Relaxed structures from a DFT study of gaseous HfCp2Me2; name: bis(cyclopentadienyl)dimethylhafnium

They can include metastable forms and fragments. An ion may have rearranged or come apart. Learned potentials proposed many of the starting structures.

The cation of HfCp2Me2 (12 C, 16 H and 1 Hf atoms, charge +1, doublet), relaxed in ωB97X-D3(BJ):
29
pbc="F F F"
Hf 0.005 -0.021 0.076
C -0.07 2.258 -0.897
C 1.23 2.095 -0.368
C 1.116 1.975 1.049
C -0.253 2.069 1.389
C -0.994 2.212 0.185
H -0.323 2.397 -1.947
H 2.157 2.099 -0.944
H 1.943 1.87 1.754
H -0.669 2.028 2.395
H -2.076 2.326 0.11
C -1.756 -1.598 -0.653
C -0.531 -2.298 -0.775
C 0.24 -1.663 -1.788
C -0.502 -0.562 -2.28
C -1.736 -0.515 -1.571
H -2.564 -1.841 0.037
H -0.242 -3.18 -0.202
H 1.218 -1.982 -2.149
H -0.191 0.112 -3.078
H -2.543 0.199 -1.738
C -0.661 -0.787 2.064
H -0.08 -0.381 2.91
H -1.712 -0.502 2.254
H -0.625 -1.888 2.127
C 2.316 -1.095 0.472
H 2.793 -0.39 -0.219
H 2.058 -0.773 1.491
H 2.452 -2.165 0.297

The anion of HfCp2Me2 (12 C, 16 H and 1 Hf atoms, charge -1, doublet), relaxed in ωB97X-D3(BJ):
29
pbc="F F F"
Hf 0.011 0.013 -0.003
C -2.3 0.704 0.587
C -2.015 -0.525 1.262
C -1.006 -0.275 2.245
C -0.696 1.115 2.185
C -1.481 1.709 1.179
H -3.037 0.859 -0.202
H -2.525 -1.473 1.1
H -0.585 -0.998 2.944
H 0.071 1.618 2.773
H -1.423 2.749 0.859
C -0.61 -2.207 -0.828
C 0.72 -2.347 -0.32
C 1.581 -1.612 -1.185
C 0.803 -1.017 -2.196
C -0.563 -1.367 -1.986
H -1.495 -2.706 -0.44
H 1.029 -2.941 0.541
H 2.653 -1.478 -1.047
H 1.173 -0.345 -2.969
H -1.403 -1.083 -2.619
C 0.348 1.926 -1.317
H -0.468 2.147 -2.037
H 0.471 2.825 -0.681
H 1.284 1.844 -1.904
C 2.086 0.62 0.905
H 2.044 1.638 1.34
H 2.469 -0.056 1.699
H 2.863 0.664 0.116
